Relaxed structures from a DFT study of O on C's site at the Si core of the basal 90° Shockley partial in SiC (P63mc)

They can include metastable forms and reference structures, such as a clean host or a free molecule. Learned potentials proposed many of the starting structures, and made any amorphous part.

The defect in the dipole's cell (C447OSi448, charge -1, net moment 1 μB), relaxed in r2SCAN:
896
Lattice="19.5527 -20.1928 -1.5565 17.7566 20.1928 1.5522 0 0 12.3107" pbc="T T T"
C 8.886 -5.503 -0.065
C 17.577 -17.962 -0.028
Si 19.369 -17.34 -0.016
C 19.456 -15.447 -0.017
Si 15.949 -14.783 -0.022
Si 21.244 -14.828 -0.016
C 15.977 -12.894 -0.018
C 21.286 -12.923 -0.013
Si 14.211 -12.269 -0.018
Si 19.514 -12.289 -0.014
Si 24.853 -12.314 -0.017
C 14.205 -10.395 -0.016
C 19.52 -10.396 -0.012
C 24.863 -10.402 -0.01
Si 12.429 -9.787 -0.019
Si 17.742 -9.764 -0.013
Si 23.082 -9.76 -0.008
Si 28.43 -9.763 -0.01
C 12.41 -7.913 -0.022
C 17.718 -7.871 -0.01
C 23.072 -7.848 -0.003
C 28.437 -7.834 0.002
Si 8.881 -7.352 -0.039
Si 14.169 -7.28 -0.014
Si 19.487 -7.242 -0.006
Si 24.854 -7.203 0.002
Si 30.227 -7.201 -0.009
C 14.127 -5.403 -0.008
C 19.433 -5.352 -0.001
C 24.825 -5.289 0.013
C 30.248 -5.28 -0.01
Si 10.641 -4.886 -0.02
Si 5.404 -4.812 -0.024
Si 15.872 -4.747 -0.003
Si 21.198 -4.71 0.002
Si 32.071 -4.681 -0.009
C 10.65 -3.055 -0.009
C 5.486 -2.926 -0.021
C 15.773 -2.856 0.006
C 21.085 -2.815 0.004
C 32.145 -2.778 -0.018
Si 13.988 -2.253 0.006
Si 3.784 -2.237 0.007
Si 19.268 -2.2 0.005
Si 24.652 -2.114 0.041
Si 30.358 -2.083 -0.036
C 13.786 -0.365 0.03
C 19.066 -0.314 0.008
C 36.006 -0.303 -0.015
C 24.321 -0.248 -0.011
Si 26.611 -4.62 0.055
C 26.56 -2.663 0.141
C 4.05 -0.346 0.066
Si 5.928 0.244 0.121
Si 11.991 0.23 0.072
Si 27.488 0.593 0.295
Si 9.403 0.206 1.201
Si 29.839 0.529 1.317
C 8.068 -3.028 1.361
Si 25.241 0.509 1.431
C 8.968 2.095 1.413
C 20.229 -17.98 1.524
C 22.12 -15.468 1.526
C 16.806 -15.428 1.516
Si 23.92 -14.854 1.522
Si 18.585 -14.811 1.52
C 13.326 -12.88 1.519
C 18.626 -12.912 1.524
C 23.955 -12.942 1.523
Si 16.86 -12.279 1.522
Si 22.179 -12.3 1.525
C 11.549 -10.407 1.521
C 16.86 -10.395 1.525
C 22.188 -10.399 1.528
C 27.538 -10.413 1.528
Si 9.773 -9.806 1.518
Si 15.085 -9.773 1.524
Si 20.406 -9.765 1.529
Si 25.757 -9.762 1.53
C 9.763 -7.941 1.507
C 15.061 -7.89 1.524
C 20.386 -7.865 1.532
C 25.755 -7.842 1.539
Si 11.528 -7.323 1.523
Si 16.822 -7.255 1.529
Si 22.161 -7.233 1.537
Si 27.541 -7.197 1.546
C 6.253 -5.457 1.513
C 11.506 -5.462 1.528
C 16.77 -5.37 1.535
C 22.111 -5.338 1.542
Si 8.026 -4.876 1.455
Si 13.239 -4.785 1.53
Si 18.524 -4.727 1.538
Si 29.36 -4.645 1.537
C 2.882 -2.871 1.538
C 13.166 -2.894 1.544
C 18.412 -2.834 1.543
C 29.391 -2.724 1.528
Si 6.368 -2.357 1.524
Si 11.394 -2.309 1.527
Si 16.611 -2.216 1.547
Si 21.941 -2.182 1.548
Si 33.1 -2.163 1.52
C 1.339 -0.317 1.544
C 21.718 -0.298 1.54
C 33.352 -0.275 1.485
Si 19.912 0.325 1.547
Si 35.152 0.341 1.513
C 3.352 2.192 1.546
C 19.737 2.218 1.546
C 24.952 2.354 1.543
C 30.102 2.373 1.494
Si 5.178 2.794 1.54
Si 10.752 2.758 1.517
Si 16.158 2.821 1.548
Si 21.484 2.86 1.543
Si 31.872 2.925 1.506
C 5.249 4.696 1.535
C 10.69 4.66 1.532
C 16.071 4.712 1.544
C 21.404 4.746 1.544
C 31.934 4.805 1.524
Si 7.056 5.306 1.51
Si 12.47 5.315 1.541
Si 17.842 5.354 1.544
Si 23.157 5.397 1.546
Si 28.433 5.465 1.533
C 7.079 7.227 1.53
C 12.445 7.226 1.543
C 17.799 7.25 1.543
C 23.122 7.278 1.543
C 28.429 7.329 1.534
Si 10.654 7.853 1.541
Si 16.014 7.87 1.544
Si 21.345 7.884 1.542
Si 26.654 7.916 1.541
C 10.656 9.772 1.546
C 16.005 9.765 1.544
C 21.329 9.763 1.54
C 26.643 9.778 1.533
Si 14.227 10.404 1.546
Si 19.557 10.395 1.542
Si 24.867 10.383 1.536
C 14.247 12.311 1.55
C 19.569 12.286 1.543
C 24.864 12.25 1.531
Si 16.036 12.932 1.547
Si 21.344 12.898 1.54
C 16.089 14.825 1.548
C 21.385 14.78 1.54
Si 17.885 15.451 1.547
Si 16.248 17.998 1.547
C 27.538 -5.278 1.571
Si 23.884 -4.688 1.55
C 23.771 -2.792 1.557
C 11.155 -0.42 1.593
C 16.396 -0.331 1.563
Si 3.147 0.304 1.564
Si 14.574 0.285 1.586
C 14.386 2.178 1.552
Si 26.689 2.973 1.575
C 26.68 4.837 1.566
C 17.997 17.346 1.551
Si 27.558 -2.206 1.756
C 6.743 -0.523 1.756
O 27.831 -0.722 2.49
C 8.275 -0.527 2.47
Si 8.805 -2.356 2.904
C 30.684 -0.201 2.902
C 17.566 -17.962 3.048
Si 8.88 -7.339 3.042
C 8.875 -5.479 3.017
Si 10.615 -4.83 3.048
Si 30.355 -2.078 3.048
C 24.458 -0.256 3.016
Si 32.49 0.379 2.993
C 32.696 2.268 3.046
Si 7.941 2.719 2.972
C 7.955 4.641 3.027
Si 19.36 -17.343 3.056
C 19.452 -15.449 3.06
Si 15.951 -14.782 3.056
Si 21.241 -14.825 3.063
C 15.979 -12.895 3.061
C 21.284 -12.922 3.064
Si 14.21 -12.277 3.06
Si 19.513 -12.29 3.064
Si 24.855 -12.318 3.061
C 14.207 -10.402 3.062
C 19.519 -10.397 3.067
C 24.864 -10.406 3.069
Si 12.433 -9.793 3.059
Si 17.741 -9.766 3.065
Si 23.078 -9.768 3.07
Si 28.43 -9.765 3.07
C 12.417 -7.924 3.056
C 17.717 -7.873 3.068
C 23.063 -7.862 3.075
C 28.437 -7.837 3.084
Si 14.172 -7.281 3.061
Si 19.485 -7.244 3.072
Si 24.841 -7.225 3.08
Si 30.226 -7.202 3.079
C 14.131 -5.404 3.065
C 19.43 -5.354 3.077
C 24.8 -5.331 3.089
C 30.246 -5.28 3.085
Si 5.405 -4.818 3.062
Si 15.872 -4.745 3.073
Si 21.194 -4.713 3.081
Si 26.581 -4.692 3.125
Si 32.067 -4.681 3.073
C 5.492 -2.941 3.07
C 10.572 -2.935 3.056
C 15.77 -2.852 3.083
C 21.078 -2.82 3.085
C 32.141 -2.778 3.068
Si 3.78 -2.247 3.077
Si 13.979 -2.247 3.088
Si 19.265 -2.201 3.083
Si 24.665 -2.152 3.081
C 3.97 -0.352 3.105
C 13.702 -0.365 3.143
C 19.056 -0.316 3.078
C 35.992 -0.3 3.062
Si 5.761 0.241 3.142
Si 0.497 0.324 3.086
Si 17.255 0.311 3.09
Si 22.588 0.35 3.054
C 6.067 2.131 3.065
C 11.664 2.12 3.087
C 17.077 2.204 3.084
C 22.373 2.238 3.08
C 27.545 2.273 3.115
Si 2.483 2.827 3.086
Si 13.455 2.782 3.091
Si 18.833 2.841 3.081
Si 24.096 2.909 3.091
Si 34.48 2.874 3.06
Si 29.283 2.98 3.057
C 13.379 4.681 3.082
C 18.746 4.728 3.081
C 24.042 4.786 3.091
C 29.299 4.84 3.066
Si 9.759 5.276 3.066
Si 15.159 5.335 3.084
Si 20.506 5.37 3.081
Si 25.793 5.433 3.093
Si 31.073 5.436 3.066
C 9.759 7.206 3.078
C 15.123 7.239 3.083
C 20.465 7.26 3.08
C 25.773 7.304 3.083
Si 7.978 7.859 3.073
Si 13.333 7.861 3.084
Si 18.685 7.877 3.081
Si 23.998 7.899 3.08
Si 29.312 7.921 3.074
C 13.33 9.768 3.085
C 18.671 9.764 3.081
C 23.984 9.767 3.075
Si 11.55 10.42 3.085
Si 16.897 10.4 3.083
Si 22.211 10.388 3.078
C 11.563 12.346 3.09
C 16.915 12.298 3.084
C 22.215 12.269 3.077
Si 18.696 12.919 3.082
Si 23.988 12.868 3.07
Si 13.36 12.957 3.087
C 18.748 14.807 3.084
C 13.4 14.859 3.089
Si 20.533 15.428 3.082
Si 15.212 15.472 3.086
C 15.313 17.369 3.083
Si 18.904 17.982 3.09
C 26.493 -2.816 3.172
Si 11.821 0.22 3.188
Si 27.862 0.475 3.638
Si 8.336 0.214 4.293
C 8.054 -3.006 4.494
Si 29.97 0.54 4.475
C 8.796 2.08 4.502
C 20.226 -17.978 4.595
Si 22.035 -17.359 4.605
C 22.119 -15.465 4.6
C 16.806 -15.433 4.595
Si 23.918 -14.855 4.595
Si 18.586 -14.81 4.601
C 13.324 -12.888 4.599
C 18.625 -12.912 4.603
C 23.955 -12.942 4.6
Si 16.859 -12.28 4.601
Si 22.179 -12.301 4.604
C 11.55 -10.409 4.596
C 16.86 -10.395 4.604
C 22.188 -10.401 4.609
C 27.538 -10.415 4.606
Si 9.773 -9.808 4.592
Si 15.085 -9.773 4.6
Si 20.407 -9.765 4.607
Si 25.757 -9.763 4.61
C 9.764 -7.944 4.58
C 15.06 -7.888 4.602
C 20.386 -7.864 4.611
C 25.754 -7.844 4.619
Si 11.527 -7.321 4.586
Si 16.822 -7.255 4.607
Si 22.162 -7.231 4.615
Si 27.54 -7.198 4.631
C 6.254 -5.463 4.594
C 11.505 -5.456 4.581
C 16.769 -5.37 4.612
C 22.114 -5.334 4.622
Si 8.017 -4.867 4.553
Si 13.246 -4.796 4.604
Si 18.524 -4.726 4.617
Si 23.89 -4.685 4.627
Si 29.325 -4.609 4.618
C 2.885 -2.867 4.617
C 13.181 -2.916 4.615
C 18.411 -2.833 4.622
C 23.791 -2.779 4.632
C 29.312 -2.635 4.611
Si 11.414 -2.363 4.627
Si 6.372 -2.298 4.606
Si 16.612 -2.216 4.622
Si 21.945 -2.178 4.622
Si 33.101 -2.164 4.593
C 1.355 -0.318 4.632
C 16.411 -0.33 4.628
C 21.708 -0.296 4.588
C 33.311 -0.271 4.56
Si 14.599 0.287 4.643
Si 19.904 0.326 4.607
Si 35.133 0.343 4.592
Si 25.111 0.369 4.639
C 3.365 2.187 4.629
C 14.402 2.181 4.625
C 19.729 2.218 4.618
C 24.961 2.27 4.635
C 30.14 2.389 4.596
Si 10.682 2.684 4.599
Si 5.199 2.782 4.627
Si 16.166 2.824 4.623
Si 21.474 2.859 4.616
Si 31.891 2.941 4.597
C 10.656 4.619 4.612
C 5.256 4.686 4.614
C 16.076 4.714 4.621
C 21.4 4.746 4.618
C 26.674 4.807 4.628
C 31.94 4.812 4.605
Si 7.062 5.29 4.588
Si 12.453 5.295 4.618
Si 17.844 5.355 4.62
Si 23.148 5.408 4.617
Si 28.432 5.441 4.615
C 7.082 7.218 4.607
C 12.437 7.215 4.62
C 17.801 7.25 4.62
C 23.117 7.284 4.617
C 28.428 7.312 4.613
Si 10.653 7.853 4.617
Si 16.015 7.87 4.621
Si 21.342 7.886 4.618
Si 26.655 7.911 4.616
C 10.656 9.771 4.622
C 16.006 9.766 4.621
C 21.327 9.764 4.617
C 26.644 9.773 4.609
Si 14.227 10.406 4.622
Si 19.556 10.395 4.62
Si 24.869 10.383 4.612
C 14.246 12.314 4.624
C 19.568 12.285 4.62
C 24.865 12.254 4.608
Si 16.035 12.934 4.623
Si 21.344 12.897 4.617
C 16.087 14.828 4.623
C 21.384 14.777 4.618
Si 17.884 15.453 4.623
C 17.994 17.351 4.627
Si 16.241 18 4.622
C 27.527 -5.277 4.656
Si 27.348 -2.099 4.718
C 6.59 -0.403 4.685
Si 3.174 0.298 4.66
Si 26.679 2.937 4.653
C 11.026 -0.534 4.837
C 26.844 -0.268 4.931
C 9.482 -0.554 5.512
Si 8.971 -2.385 5.969
C 17.58 -17.964 6.125
Si 19.371 -17.341 6.138
C 19.457 -15.448 6.138
Si 15.943 -14.793 6.135
Si 21.244 -14.828 6.14
C 15.973 -12.901 6.138
C 21.286 -12.924 6.143
Si 14.209 -12.272 6.135
Si 19.514 -12.29 6.142
Si 24.853 -12.315 6.139
C 14.205 -10.397 6.137
C 19.52 -10.396 6.145
C 24.863 -10.404 6.147
Si 12.43 -9.787 6.134
Si 17.742 -9.765 6.142
Si 23.081 -9.762 6.147
Si 28.431 -9.768 6.148
C 12.41 -7.913 6.132
C 17.717 -7.872 6.145
Si 8.881 -7.352 6.116
Si 14.17 -7.28 6.141
Si 19.486 -7.242 6.15
Si 30.229 -7.208 6.145
C 8.887 -5.503 6.09
C 14.128 -5.403 6.147
C 30.253 -5.292 6.141
Si 10.641 -4.886 6.135
Si 5.404 -4.812 6.131
Si 32.073 -4.687 6.144
C 10.65 -3.055 6.147
C 5.486 -2.926 6.134
C 32.153 -2.784 6.133
Si 30.364 -2.111 6.123
C 24.224 -0.268 6.141
C 35.995 -0.302 6.126
C 30.654 -0.221 6.061
Si 22.489 0.347 6.149
Si 32.497 0.375 6.107
C 11.691 2.122 6.143
C 32.697 2.259 6.135
Si 7.95 2.72 6.089
Si 34.479 2.867 6.142
C 7.959 4.643 6.127
Si 9.759 5.281 6.146
Si 31.066 5.424 6.147
Si 29.312 7.92 6.149
Si 23.989 12.865 6.149
C 23.07 -7.851 6.153
C 28.44 -7.843 6.161
Si 24.852 -7.208 6.157
C 19.431 -5.352 6.155
C 24.819 -5.298 6.171
Si 15.873 -4.746 6.152
Si 21.196 -4.709 6.159
Si 26.609 -4.638 6.214
C 15.774 -2.855 6.162
C 21.081 -2.813 6.162
Si 13.989 -2.252 6.161
Si 3.784 -2.237 6.161
Si 19.266 -2.198 6.161
Si 24.636 -2.126 6.199
C 13.788 -0.365 6.186
C 4.05 -0.346 6.22
C 19.064 -0.312 6.161
Si 11.992 0.23 6.228
Si 0.488 0.325 6.152
Si 17.248 0.311 6.171
C 6.099 2.139 6.181
C 17.074 2.203 6.165
C 22.349 2.242 6.156
C 27.515 2.339 6.219
Si 13.468 2.794 6.155
Si 18.832 2.839 6.161
Si 24.069 2.93 6.153
Si 29.27 2.945 6.157
C 13.385 4.688 6.157
C 18.746 4.727 6.16
C 24.033 4.799 6.151
C 29.295 4.819 6.153
Si 15.163 5.337 6.158
Si 20.506 5.369 6.158
Si 25.791 5.431 6.163
C 9.761 7.208 6.155
C 15.125 7.24 6.159
C 20.465 7.259 6.158
C 25.773 7.302 6.154
Si 7.978 7.859 6.15
Si 13.335 7.859 6.158
Si 18.685 7.876 6.159
Si 23.997 7.898 6.155
C 13.332 9.766 6.16
C 18.671 9.764 6.159
C 23.984 9.766 6.152
Si 11.552 10.415 6.161
Si 16.897 10.4 6.16
Si 22.211 10.388 6.155
C 11.568 12.334 6.166
C 16.914 12.298 6.161
C 22.215 12.268 6.155
Si 18.696 12.919 6.159
Si 13.362 12.954 6.163
C 18.748 14.809 6.16
C 13.405 14.854 6.163
Si 20.534 15.43 6.16
Si 15.213 15.472 6.162
C 15.314 17.371 6.159
Si 18.905 17.982 6.168
C 26.55 -2.714 6.294
Si 5.928 0.244 6.276
Si 27.15 0.529 6.592
Si 9.403 0.206 7.356
C 8.068 -3.028 7.516
Si 8.026 -4.876 7.61
C 33.366 -0.281 7.634
Si 25.069 0.537 7.598
C 8.968 2.095 7.568
C 20.233 -17.98 7.678
C 22.121 -15.467 7.681
C 16.811 -15.428 7.671
Si 23.921 -14.853 7.677
Si 18.588 -14.81 7.675
C 13.329 -12.874 7.674
C 18.626 -12.911 7.679
C 23.955 -12.941 7.679
Si 16.861 -12.279 7.676
Si 22.18 -12.298 7.682
C 11.55 -10.403 7.673
C 16.86 -10.395 7.679
C 22.189 -10.396 7.686
C 27.538 -10.413 7.685
Si 9.772 -9.805 7.672
Si 15.085 -9.772 7.677
Si 20.407 -9.763 7.684
Si 25.758 -9.76 7.687
C 9.762 -7.941 7.662
C 15.061 -7.889 7.678
C 20.388 -7.863 7.688
C 25.758 -7.838 7.695
Si 11.527 -7.323 7.677
Si 16.822 -7.254 7.684
Si 22.164 -7.229 7.692
Si 27.546 -7.194 7.704
C 6.253 -5.456 7.668
C 11.506 -5.462 7.683
C 16.77 -5.369 7.69
C 22.114 -5.333 7.699
C 27.553 -5.277 7.725
Si 13.239 -4.785 7.685
Si 18.524 -4.725 7.694
Si 23.887 -4.68 7.708
Si 29.379 -4.659 7.696
C 2.882 -2.871 7.692
C 13.166 -2.894 7.699
C 18.412 -2.832 7.701
C 23.77 -2.786 7.721
C 29.45 -2.763 7.693
Si 6.368 -2.357 7.679
Si 11.394 -2.309 7.682
Si 16.611 -2.215 7.703
Si 21.937 -2.176 7.707
Si 33.112 -2.17 7.674
C 11.155 -0.42 7.748
C 1.337 -0.317 7.693
C 16.399 -0.33 7.72
C 21.693 -0.294 7.707
Si 3.147 0.304 7.716
Si 14.575 0.286 7.742
Si 19.899 0.327 7.708
Si 35.161 0.339 7.662
Si 29.935 0.396 7.657
C 3.352 2.192 7.7
C 14.386 2.178 7.708
C 19.73 2.219 7.702
C 30.088 2.29 7.69
C 24.907 2.392 7.708
Si 5.178 2.794 7.694
Si 10.753 2.757 7.672
Si 16.159 2.821 7.704
Si 21.474 2.863 7.699
Si 31.862 2.897 7.678
Si 26.662 2.995 7.744
C 5.249 4.695 7.69
C 10.69 4.659 7.687
C 16.072 4.712 7.7
C 21.401 4.748 7.699
C 31.925 4.784 7.685
C 26.668 4.85 7.714
Si 7.056 5.305 7.666
Si 12.471 5.315 7.696
Si 17.843 5.353 7.699
Si 23.151 5.403 7.7
Si 28.429 5.461 7.686
C 7.079 7.227 7.685
C 12.446 7.226 7.698
C 17.8 7.249 7.698
C 23.12 7.282 7.696
C 28.428 7.327 7.687
Si 10.655 7.852 7.696
Si 16.014 7.87 7.699
Si 21.343 7.885 7.696
Si 26.653 7.916 7.691
C 10.658 9.77 7.701
C 16.005 9.765 7.699
C 21.328 9.764 7.695
C 26.643 9.778 7.686
Si 14.227 10.404 7.7
Si 19.557 10.396 7.697
Si 24.866 10.382 7.69
C 14.246 12.311 7.702
C 19.569 12.286 7.697
C 24.864 12.25 7.686
Si 16.035 12.932 7.7
Si 21.344 12.899 7.694
C 16.087 14.826 7.7
C 21.385 14.78 7.695
Si 17.884 15.451 7.7
C 17.994 17.347 7.703
Si 16.243 17.998 7.697
Si 27.657 -2.101 7.789
C 6.743 -0.523 7.912
C 28.174 -0.251 7.899
C 8.275 -0.527 8.625
Si 8.805 -2.356 9.059
C 30.832 -0.245 9.139
Si 7.941 2.719 9.127
C 17.581 -17.962 9.206
Si 19.368 -17.341 9.212
C 19.456 -15.447 9.215
Si 15.957 -14.777 9.21
Si 21.243 -14.824 9.219
C 15.982 -12.89 9.216
C 21.285 -12.921 9.22
Si 14.214 -12.268 9.214
Si 19.514 -12.288 9.219
Si 24.855 -12.316 9.216
C 14.208 -10.396 9.215
C 19.52 -10.395 9.222
C 24.865 -10.402 9.225
Si 12.432 -9.79 9.213
Si 17.742 -9.764 9.22
Si 23.083 -9.759 9.225
Si 28.431 -9.763 9.227
C 12.416 -7.922 9.211
C 17.717 -7.872 9.223
C 23.073 -7.848 9.23
C 28.439 -7.834 9.242
Si 8.88 -7.339 9.197
Si 14.172 -7.281 9.216
Si 19.487 -7.242 9.227
Si 24.855 -7.202 9.234
Si 30.23 -7.205 9.238
C 8.875 -5.479 9.173
C 14.131 -5.404 9.22
C 19.432 -5.352 9.233
C 24.828 -5.292 9.242
C 30.257 -5.289 9.248
Si 5.404 -4.818 9.217
Si 10.615 -4.83 9.203
Si 15.872 -4.745 9.229
Si 21.197 -4.709 9.238
Si 32.082 -4.694 9.231
C 5.491 -2.941 9.225
C 10.572 -2.935 9.211
C 15.77 -2.852 9.239
C 21.08 -2.816 9.245
C 32.178 -2.8 9.229
Si 3.779 -2.247 9.232
Si 13.979 -2.246 9.243
Si 19.266 -2.199 9.242
Si 24.684 -2.119 9.227
Si 30.411 -2.105 9.22
C 19.057 -0.314 9.244
C 36.003 -0.301 9.214
C 24.412 -0.237 9.192
Si 0.503 0.323 9.239
Si 22.565 0.358 9.226
Si 32.573 0.366 9.185
C 6.067 2.131 9.22
C 11.665 2.12 9.243
C 17.077 2.204 9.242
C 22.36 2.246 9.242
C 32.717 2.261 9.21
Si 2.485 2.828 9.24
Si 13.456 2.782 9.247
Si 18.833 2.842 9.24
Si 34.493 2.875 9.217
Si 29.283 3.007 9.221
C 7.955 4.641 9.182
C 13.38 4.681 9.238
C 18.746 4.729 9.238
C 29.305 4.862 9.219
Si 9.759 5.277 9.222
Si 15.16 5.334 9.239
Si 20.507 5.371 9.238
Si 31.077 5.444 9.223
Si 25.783 5.455 9.245
C 9.76 7.206 9.233
C 15.124 7.238 9.238
C 20.466 7.261 9.236
C 25.769 7.32 9.233
Si 7.978 7.859 9.229
Si 13.334 7.86 9.239
Si 18.685 7.877 9.237
Si 23.994 7.905 9.235
Si 29.313 7.927 9.225
C 13.331 9.767 9.24
C 18.671 9.764 9.236
C 23.981 9.771 9.231
Si 11.551 10.419 9.241
Si 16.897 10.4 9.237
Si 22.209 10.39 9.233
C 11.565 12.342 9.246
C 16.914 12.298 9.238
C 22.214 12.27 9.233
Si 18.695 12.919 9.237
Si 23.987 12.869 9.225
Si 13.362 12.953 9.241
C 18.747 14.808 9.238
C 13.405 14.852 9.241
Si 20.533 15.428 9.236
Si 15.215 15.469 9.24
C 15.322 17.365 9.237
Si 18.903 17.981 9.243
Si 26.618 -4.62 9.253
C 26.571 -2.688 9.272
C 3.968 -0.351 9.26
C 13.702 -0.365 9.298
Si 5.761 0.241 9.297
Si 11.822 0.221 9.344
Si 17.255 0.311 9.25
C 27.533 2.385 9.281
Si 24.075 2.934 9.257
C 24.033 4.805 9.251
Si 27.901 0.575 9.578
Si 8.335 0.214 10.448
C 8.054 -3.006 10.65
Si 29.996 0.557 10.594
Si 9.772 -9.806 10.748
C 9.763 -7.942 10.736
Si 11.526 -7.32 10.742
C 6.253 -5.462 10.75
C 11.505 -5.456 10.736
Si 8.017 -4.867 10.709
C 33.376 -0.279 10.736
C 8.796 2.08 10.657
C 30.154 2.413 10.746
Si 7.062 5.291 10.744
C 20.229 -17.977 10.754
Si 22.037 -17.359 10.762
C 22.12 -15.465 10.755
C 16.811 -15.428 10.75
Si 23.918 -14.854 10.751
Si 18.589 -14.807 10.755
C 13.33 -12.87 10.752
C 18.627 -12.91 10.758
C 23.955 -12.941 10.755
Si 16.862 -12.276 10.756
Si 22.179 -12.298 10.758
C 11.55 -10.404 10.752
C 16.86 -10.392 10.758
C 22.19 -10.396 10.763
C 27.537 -10.412 10.761
Si 15.085 -9.77 10.756
Si 20.408 -9.762 10.762
Si 25.758 -9.757 10.764
C 15.06 -7.887 10.758
C 20.39 -7.86 10.766
C 25.758 -7.833 10.773
Si 16.822 -7.254 10.762
Si 22.167 -7.225 10.769
Si 27.54 -7.179 10.781
C 16.769 -5.369 10.767
C 22.123 -5.327 10.775
C 27.529 -5.24 10.802
Si 13.246 -4.796 10.759
Si 18.524 -4.726 10.772
Si 23.901 -4.669 10.78
Si 29.334 -4.598 10.772
C 2.885 -2.867 10.773
C 13.18 -2.916 10.77
C 18.411 -2.834 10.778
C 23.813 -2.766 10.783
C 29.333 -2.623 10.762
Si 11.413 -2.363 10.782
Si 6.371 -2.298 10.761
Si 16.612 -2.216 10.778
Si 21.956 -2.175 10.778
Si 33.121 -2.167 10.758
C 6.589 -0.403 10.84
C 1.356 -0.318 10.789
C 16.41 -0.331 10.786
C 21.723 -0.294 10.766
Si 3.174 0.299 10.816
Si 14.599 0.287 10.799
Si 19.911 0.326 10.775
Si 35.167 0.341 10.756
Si 25.166 0.397 10.773
C 3.366 2.188 10.785
C 14.402 2.181 10.781
C 19.731 2.218 10.779
C 24.971 2.292 10.78
Si 10.682 2.684 10.754
Si 5.2 2.782 10.783
Si 16.166 2.824 10.78
Si 21.475 2.862 10.78
Si 31.904 2.95 10.751
Si 26.673 3.002 10.797
C 10.656 4.619 10.767
C 5.257 4.686 10.77
C 16.076 4.714 10.777
C 21.401 4.748 10.778
C 31.949 4.822 10.758
C 26.665 4.858 10.779
Si 12.453 5.295 10.774
Si 17.845 5.355 10.777
Si 23.149 5.413 10.782
Si 28.428 5.472 10.761
C 7.081 7.219 10.763
C 12.437 7.215 10.775
C 17.801 7.251 10.776
C 23.118 7.289 10.776
C 28.427 7.335 10.763
Si 10.653 7.853 10.773
Si 16.015 7.87 10.776
Si 21.342 7.888 10.775
Si 26.651 7.919 10.772
C 10.657 9.772 10.778
C 16.006 9.765 10.777
C 21.326 9.766 10.773
C 26.641 9.779 10.765
Si 14.228 10.406 10.778
Si 19.556 10.396 10.775
Si 24.867 10.386 10.768
C 14.247 12.313 10.78
C 19.567 12.286 10.775
C 24.864 12.256 10.764
Si 16.036 12.932 10.778
Si 21.343 12.898 10.773
C 16.089 14.825 10.779
C 21.384 14.778 10.773
Si 17.886 15.452 10.779
C 17.998 17.349 10.783
Si 16.247 17.998 10.778
Si 27.393 -2.047 10.861
C 26.936 -0.212 10.93
C 11.025 -0.534 10.992
C 9.481 -0.554 11.667
Si 8.971 -2.385 12.124
C 30.705 -0.206 12.171
Si 7.95 2.72 12.245
Si 0.494 0.325 12.314
Si 17.249 0.31 12.328
Si 22.546 0.352 12.312
Si 32.52 0.378 12.253
C 6.099 2.139 12.336
C 11.69 2.122 12.298
C 17.075 2.203 12.322
C 22.367 2.244 12.314
C 32.71 2.266 12.285
C 27.531 2.44 12.326
Si 13.467 2.795 12.311
Si 18.834 2.839 12.319
Si 24.092 2.922 12.311
Si 34.488 2.872 12.295
Si 29.283 3.024 12.28
C 7.958 4.643 12.282
C 13.384 4.688 12.313
C 18.746 4.727 12.317
C 24.041 4.795 12.313
C 29.304 4.874 12.295
Si 9.759 5.282 12.302
Si 15.162 5.338 12.314
Si 20.507 5.369 12.316
Si 25.794 5.44 12.326
Si 31.077 5.448 12.296
C 9.76 7.21 12.31
C 15.125 7.24 12.314
C 20.465 7.26 12.315
C 25.774 7.31 12.316
Si 7.978 7.86 12.306
Si 13.334 7.86 12.313
Si 18.685 7.877 12.315
Si 23.998 7.901 12.314
Si 29.314 7.927 12.305
C 13.332 9.766 12.316
C 18.671 9.764 12.314
C 23.983 9.769 12.309
Si 11.553 10.415 12.319
Si 16.897 10.4 12.316
Si 22.211 10.389 12.311
C 11.57 12.334 12.326
C 16.915 12.298 12.317
C 22.214 12.269 12.31
Si 18.696 12.919 12.315
Si 23.988 12.866 12.305
Si 13.364 12.952 12.323
C 18.748 14.808 12.317
C 13.41 14.851 12.325
Si 20.534 15.43 12.315
Si 15.218 15.469 12.32
C 15.328 17.365 12.32
Si 18.907 17.981 12.325
